Relaxed structures: Fm-3m Au(111) on Fm-3m HfB12(111)

13 cells of Au(111) on 4 of HfB12(111), with [4-1-3] along [10-1]; the film is strained by −0.7% and −0.7% in the plane and +1.0% along its normal. The learned potential PET-MAD placed the film on the substrate, for up to three pairs of terminations. DFT then relaxed up to 6 Å on each side of the interface, with the rest of the substrate held and the rest of the film rigid, and the same atoms of each slab alone.

The interface (Au65B144Hf12), relaxed in r2SCAN+rVV10:
221
Lattice="10.4137 0 0 -5.2068 9.0185 0 0 0 38.4" pbc="T T F"
B 0.519 1.277 7.634
B 5.726 1.277 7.634
B -1.231 4.288 7.624
B 3.976 4.288 7.624
B -2.084 5.786 7.634
B 3.122 5.786 7.634
B -3.834 8.797 7.624
B 1.373 8.797 7.624
B 4.021 1.313 7.924
B 9.228 1.313 7.924
B 3.189 2.789 7.948
B 8.396 2.789 7.948
B 1.418 5.822 7.924
B 6.625 5.822 7.924
B 0.586 7.298 7.948
B 5.793 7.298 7.948
B 1.444 2.669 8.01
B 6.651 2.669 8.01
B 0.443 4.391 7.988
B 5.65 4.391 7.988
B -1.16 7.178 8.01
B 4.047 7.178 8.01
B -2.161 8.9 7.988
B 3.046 8.9 7.988
B 0.035 1.965 9.252
B 5.242 1.965 9.252
B -0.87 3.58 9.257
B 4.337 3.58 9.257
B -2.569 6.474 9.252
B 2.638 6.474 9.252
B -3.473 8.089 9.257
B 1.734 8.089 9.257
B 0.853 3.489 9.392
B 6.06 3.489 9.392
B -1.751 7.998 9.392
B 3.456 7.998 9.392
Hf 2.595 1.493 10.153
Hf 7.802 1.493 10.153
Hf -0.009 6.002 10.153
Hf 5.198 6.002 10.153
B 0 1.025 10.67
B 5.207 1.025 10.67
B -1.711 4.015 10.672
B 1.728 3.997 10.71
B 3.496 4.015 10.672
B 6.935 3.997 10.71
B -2.603 5.534 10.67
B 2.604 5.534 10.67
B -4.315 8.524 10.672
B -0.875 8.507 10.71
B 0.892 8.524 10.672
B 4.332 8.507 10.71
B 1.768 0 12.135
B 3.439 0 12.135
B 6.975 0 12.135
B 8.646 0 12.135
B -0.884 1.531 12.135
B 0.884 1.531 12.135
B 4.323 1.531 12.135
B 6.091 1.531 12.135
B -1.719 2.978 12.135
B 1.719 2.978 12.135
B 3.487 2.978 12.135
B 6.926 2.978 12.135
B -0.835 4.509 12.135
B 0.835 4.509 12.135
B 4.372 4.509 12.135
B 6.042 4.509 12.135
B -3.488 6.04 12.135
B -1.719 6.04 12.135
B 1.719 6.04 12.135
B 3.487 6.04 12.135
B -4.323 7.487 12.135
B -0.884 7.487 12.135
B 0.884 7.487 12.135
B 4.323 7.487 12.135
B 0.884 0.51 13.579
B 4.323 0.51 13.579
B 6.091 0.51 13.579
B 9.53 0.51 13.579
B 2.603 3.488 13.579
B 7.81 3.488 13.579
B -1.719 5.02 13.579
B 1.719 5.02 13.579
B 3.487 5.02 13.579
B 6.926 5.02 13.579
B 0 7.998 13.579
B 5.207 7.998 13.579
Hf 0 3.006 14.261
Hf 5.207 3.006 14.261
Hf -2.603 7.515 14.261
Hf 2.603 7.515 14.261
B 6.919 1 14.941
B 8.7 0.999 14.93
B 7.814 2.52 14.933
B -0.879 5.494 14.934
B 0.886 5.482 14.936
B 4.333 5.497 14.936
B 6.096 5.502 14.928
B -0.002 7.022 14.935
B 5.224 7.032 14.941
B 1.719 0.992 14.971
B 3.492 0.987 14.964
B 2.61 2.52 14.97
B -0.841 1.496 16.384
B 0.834 1.499 16.433
B 4.352 1.493 16.448
B 6.028 1.486 16.404
B -1.724 3.03 16.368
B 3.485 3.031 16.425
B 6.917 3.024 16.37
B -0.882 4.476 16.369
B 0.896 4.471 16.391
B 4.317 4.482 16.38
B 6.085 4.482 16.361
B -3.445 6.016 16.369
B -1.767 6.008 16.372
B 1.77 6.005 16.366
B 3.448 6.012 16.378
B -0.883 7.538 16.386
B 0.879 7.529 16.369
B 4.318 7.546 16.372
B -4.33 7.557 16.397
B -3.49 9.003 16.443
B -1.724 8.988 16.42
B 1.711 8.982 16.361
B 3.473 8.996 16.363
B 1.731 3.021 16.45
B 7.779 0.508 17.815
B 6.904 2.025 17.83
B 8.664 2.01 17.81
B -0.004 4.976 17.826
B 5.204 5.014 17.809
B -0.875 6.505 17.816
B 0.869 6.492 17.819
B 4.345 6.532 17.83
B 6.098 6.53 17.828
B 2.634 0.469 17.939
B 3.473 2.053 17.943
B 1.684 1.989 17.951
Hf 7.808 4.493 18.302
Hf 2.613 4.592 18.33
Hf 0.083 8.947 18.325
Hf 5.119 8.974 18.328
B 1.756 7.017 19.121
B 3.458 7.048 19.13
B 2.568 8.496 19.116
B -0.996 2.548 19.185
B 6.146 2.608 19.188
B -0.125 4.016 19.182
B 5.294 4.091 19.18
B -3.425 6.905 19.18
B -1.708 6.886 19.192
B 0.734 2.495 19.254
B 4.385 2.622 19.259
B -2.541 8.411 19.253
Au 7.814 2.899 20.878
Au -1.216 5.317 20.876
Au 6.407 5.305 20.878
Au -0.272 1.384 21.02
Au 5.378 1.499 20.963
Au 1.203 3.87 20.993
Au 3.921 4.049 21.02
Au -3.978 8.139 20.977
Au -1.048 8.085 21.007
Au 7.679 0.081 21.197
Au 1.292 6.586 21.191
Au 4.055 6.833 21.193
Au 2.635 1.494 21.299
Au 6.63 3.379 23.43
Au -1.011 4.07 23.425
Au -3.009 6.13 23.412
Au 5.8 0.565 23.52
Au 8.617 1.335 23.53
Au 1.831 4.767 23.524
Au 4.641 5.413 23.531
Au -0.242 6.813 23.53
Au 5.392 8.238 23.521
Au 0.975 2.02 23.556
Au 3.854 2.671 23.566
Au 2.606 7.535 23.632
Au -2.216 8.863 23.56
Au 1.382 0.345 25.918
Au 4.186 1.038 25.918
Au 6.989 1.732 25.918
Au -0.621 2.426 25.918
Au 2.183 3.119 25.918
Au 4.987 3.813 25.918
Au 7.79 4.507 25.918
Au 0.18 5.201 25.918
Au 2.984 5.894 25.918
Au 5.788 6.588 25.918
Au -1.822 7.282 25.918
Au 0.981 7.976 25.918
Au 3.785 8.669 25.918
Au 7.395 0.111 28.315
Au -0.215 0.805 28.315
Au 2.589 1.499 28.315
Au 5.393 2.193 28.315
Au 8.196 2.886 28.315
Au 0.586 3.58 28.315
Au 3.39 4.274 28.315
Au 6.194 4.968 28.315
Au -1.416 5.661 28.315
Au 1.387 6.355 28.315
Au 4.191 7.049 28.315
Au -3.419 7.742 28.315
Au -0.615 8.436 28.315
Au 5.794 0.576 30.771
Au 8.597 1.269 30.771
Au 0.987 1.963 30.771
Au 3.791 2.657 30.771
Au 6.595 3.35 30.771
Au -1.015 4.044 30.771
Au 1.788 4.738 30.771
Au 4.592 5.432 30.771
Au -3.018 6.125 30.771
Au -0.214 6.819 30.771
Au 2.589 7.513 30.771
Au 5.393 8.207 30.771
Au -2.217 8.9 30.771

The strained slab of Fm-3m Au(111) alone (Au65), relaxed in r2SCAN+rVV10:
65
Lattice="10.4137 0 0 -5.2068 9.0185 0 0 0 23.04" pbc="T T F"
Au 7.423 0.148 6.719
Au -0.187 0.842 6.72
Au 2.616 1.536 6.72
Au 5.42 2.229 6.719
Au 8.224 2.923 6.719
Au 0.613 3.617 6.72
Au 3.417 4.31 6.719
Au 6.221 5.004 6.719
Au -1.389 5.698 6.72
Au 1.415 6.392 6.719
Au 4.218 7.085 6.719
Au -3.392 7.779 6.719
Au -0.588 8.473 6.72
Au 5.809 0.609 9.15
Au 8.613 1.302 9.15
Au 1.003 1.996 9.15
Au 3.807 2.69 9.15
Au 6.611 3.384 9.15
Au -0.999 4.077 9.15
Au 1.805 4.771 9.15
Au 4.608 5.465 9.15
Au -3.002 6.159 9.15
Au -0.198 6.852 9.15
Au 2.606 7.546 9.15
Au 5.409 8.24 9.15
Au -2.201 8.933 9.15
Au 1.407 0.362 11.524
Au 4.211 1.056 11.524
Au 7.014 1.75 11.524
Au -0.596 2.444 11.524
Au 2.208 3.137 11.524
Au 5.012 3.831 11.524
Au -2.598 4.525 11.524
Au 0.206 5.219 11.524
Au 3.009 5.912 11.524
Au 5.813 6.606 11.524
Au -1.797 7.3 11.524
Au 1.007 7.994 11.524
Au 3.81 8.687 11.524
Au 7.42 0.129 13.921
Au -0.19 0.823 13.921
Au 2.614 1.517 13.921
Au 5.418 2.211 13.921
Au 8.221 2.904 13.921
Au 0.611 3.598 13.921
Au 3.415 4.292 13.921
Au 6.219 4.985 13.921
Au -1.391 5.679 13.921
Au 1.413 6.373 13.921
Au 4.216 7.067 13.921
Au -3.394 7.76 13.921
Au -0.59 8.454 13.921
Au 5.819 0.593 16.377
Au 8.623 1.287 16.377
Au 1.012 1.981 16.377
Au 3.816 2.675 16.377
Au 6.62 3.368 16.377
Au -0.99 4.062 16.377
Au 1.814 4.756 16.377
Au 4.617 5.449 16.377
Au -2.993 6.143 16.377
Au -0.189 6.837 16.377
Au 2.615 7.531 16.377
Au 5.418 8.224 16.377
Au -2.192 8.918 16.377

The interface (Au65B144Hf12), relaxed in r2SCAN+rVV10:
221
Lattice="10.4137 0 0 -5.2068 9.0185 0 0 0 36" pbc="T T F"
B 2.607 0.581 6.555
B 7.814 0.581 6.555
B 1.802 1.966 6.557
B 3.405 1.969 6.556
B 7.009 1.966 6.557
B 8.612 1.969 6.556
B 0.004 5.09 6.555
B 5.211 5.09 6.555
B -0.801 6.475 6.557
B 0.801 6.478 6.556
B 4.406 6.475 6.557
B 6.008 6.478 6.556
Hf 5.2 0.007 7.444
Hf 10.407 0.007 7.444
Hf 2.597 4.516 7.444
Hf 7.804 4.516 7.444
B -0.868 2.506 7.807
B 0.868 2.508 7.806
B 4.339 2.506 7.807
B 6.075 2.508 7.806
B 0.001 4.012 7.806
B 5.208 4.012 7.806
B -3.472 7.016 7.807
B -1.735 7.017 7.806
B 1.735 7.016 7.807
B 3.471 7.017 7.806
B -2.602 8.521 7.806
B 2.605 8.521 7.806
B 1.719 0.025 9.272
B 3.486 0.025 9.274
B 6.925 0.025 9.272
B 8.693 0.025 9.274
B 0.879 1.478 9.271
B 4.325 1.479 9.274
B 6.086 1.478 9.271
B 9.532 1.479 9.274
B 1.763 3.007 9.273
B 3.441 3.008 9.274
B 6.97 3.007 9.273
B 8.648 3.008 9.274
B -0.885 4.534 9.272
B 0.883 4.534 9.274
B 4.322 4.534 9.272
B 6.09 4.534 9.274
B -1.724 5.987 9.271
B 1.722 5.988 9.274
B 3.482 5.987 9.271
B 6.929 5.988 9.274
B -0.84 7.517 9.273
B 0.838 7.517 9.274
B 4.367 7.517 9.273
B 6.045 7.517 9.274
B 0.001 1.986 10.72
B 5.207 1.986 10.72
B -0.883 3.517 10.721
B 0.884 3.517 10.721
B 4.324 3.517 10.721
B 6.091 3.517 10.721
B -2.603 6.496 10.72
B 2.604 6.496 10.72
B -3.487 8.026 10.721
B -1.72 8.026 10.721
B 1.72 8.026 10.721
B 3.487 8.026 10.721
Hf 2.603 1.503 11.397
Hf 7.81 1.503 11.397
Hf 0 6.012 11.397
Hf 5.207 6.012 11.397
B 0 1.021 12.079
B 5.207 1.021 12.079
B -1.719 3.999 12.079
B 1.719 3.999 12.079
B 3.487 3.999 12.079
B 6.926 3.999 12.079
B -2.603 5.53 12.079
B 2.603 5.53 12.079
B -4.323 8.508 12.079
B -0.884 8.508 12.079
B 0.884 8.508 12.079
B 4.323 8.508 12.079
B 1.768 0 13.522
B 3.439 0 13.522
B 6.975 0 13.522
B 8.646 0 13.522
B -0.884 1.531 13.522
B 0.884 1.531 13.522
B 4.323 1.531 13.522
B 6.091 1.531 13.522
B -1.719 2.978 13.522
B 1.719 2.978 13.522
B 3.487 2.978 13.522
B 6.926 2.978 13.522
B -0.835 4.509 13.522
B 0.835 4.509 13.522
B 4.372 4.509 13.522
B 6.042 4.509 13.522
B -3.488 6.04 13.522
B -1.719 6.04 13.522
B 1.719 6.04 13.522
B 3.487 6.04 13.522
B -4.323 7.487 13.522
B -0.884 7.487 13.522
B 0.884 7.487 13.522
B 4.323 7.487 13.522
B 6.061 0.431 14.933
B 2.603 3.589 14.921
B 0.898 0.532 14.97
B 4.297 0.521 14.98
B 9.544 0.492 14.971
B 7.765 3.405 15.026
B -1.671 4.881 15.011
B 6.891 4.938 15.005
B 1.725 5.159 14.997
B 3.468 5.161 14.99
B -0.129 7.961 14.987
B 5.297 7.978 14.984
Hf 5.189 2.813 15.548
Hf 2.669 7.682 15.536
Hf 0.073 2.819 15.648
Hf -2.628 7.723 15.615
B 6.932 0.923 16.246
B 2.627 2.556 16.203
B 8.69 0.997 16.325
B 1.748 1.062 16.324
B 3.491 1.055 16.355
B -0.638 5.229 16.381
B 5.87 5.19 16.382
B 4.231 5.817 16.397
B 1.016 5.859 16.41
B 5.532 6.939 16.355
B -0.334 6.952 16.393
B 7.641 2.457 16.467
B -3.443 6.068 17.449
B 0.771 4.488 17.46
B 4.516 4.462 17.45
B -1.708 6.105 17.479
B 0.955 7.392 17.497
B 4.326 7.379 17.526
B 6.157 1.536 17.64
B 1.696 3.044 17.572
B 3.581 3.049 17.59
B 1.795 8.865 17.625
B 1.816 0.01 17.731
B -0.8 1.477 17.733
B 3.499 8.848 17.66
B 0.869 1.534 17.792
B 4.46 1.572 17.754
B -4.26 7.593 17.802
B 3.554 0.059 17.85
B -1.676 2.957 17.875
B -0.936 4.452 17.88
B 3.446 5.849 17.913
B -0.867 7.62 17.865
B 7.01 3.035 18.033
B 6.192 4.512 17.956
B 1.775 5.878 17.978
Au 7.142 1.115 19.686
Au 2.459 2.665 19.678
Au 0.477 4.642 19.724
Au 6.189 6.112 19.665
Au -1.478 6.668 19.788
Au 1.221 7.396 19.775
Au 4.065 8.044 19.769
Au 4.388 0.633 19.903
Au -0.431 1.77 19.939
Au 5.27 3.418 19.986
Au 8.104 3.865 19.991
Au -3.527 8.895 19.954
Au 3.324 5.366 20.056
Au 0.859 3.102 22.148
Au 2.442 8.625 22.113
Au 5.687 1.698 22.232
Au -1.124 5.159 22.215
Au -3.103 7.24 22.19
Au -0.341 7.96 22.186
Au 0.061 0.29 22.264
Au 2.848 1.039 22.275
Au 8.464 2.336 22.297
Au 3.638 3.757 22.294
Au 6.48 4.532 22.26
Au 1.63 5.873 22.25
Au 4.507 6.599 22.265
Au 6.065 0.081 24.617
Au 8.868 0.775 24.617
Au 1.258 1.468 24.617
Au 4.062 2.162 24.617
Au 6.866 2.856 24.617
Au -0.744 3.55 24.617
Au 2.059 4.243 24.617
Au 4.863 4.937 24.617
Au -2.747 5.631 24.617
Au 0.057 6.324 24.617
Au 2.861 7.018 24.617
Au 5.664 7.712 24.617
Au -1.946 8.406 24.617
Au 4.468 0.541 27.014
Au 7.272 1.235 27.014
Au -0.338 1.929 27.014
Au 2.465 2.623 27.014
Au 5.269 3.316 27.014
Au 8.073 4.01 27.014
Au 0.463 4.704 27.014
Au 3.266 5.397 27.014
Au 6.07 6.091 27.014
Au -1.54 6.785 27.014
Au 1.264 7.479 27.014
Au 4.067 8.172 27.014
Au -3.543 8.866 27.014
Au 0.063 0.312 29.47
Au 2.866 1.005 29.47
Au 5.67 1.699 29.47
Au 8.474 2.393 29.47
Au 0.864 3.087 29.47
Au 3.667 3.78 29.47
Au 6.471 4.474 29.47
Au -1.139 5.168 29.47
Au 1.665 5.862 29.47
Au 4.468 6.555 29.47
Au -3.142 7.249 29.47
Au -0.338 7.943 29.47
Au 2.466 8.636 29.47
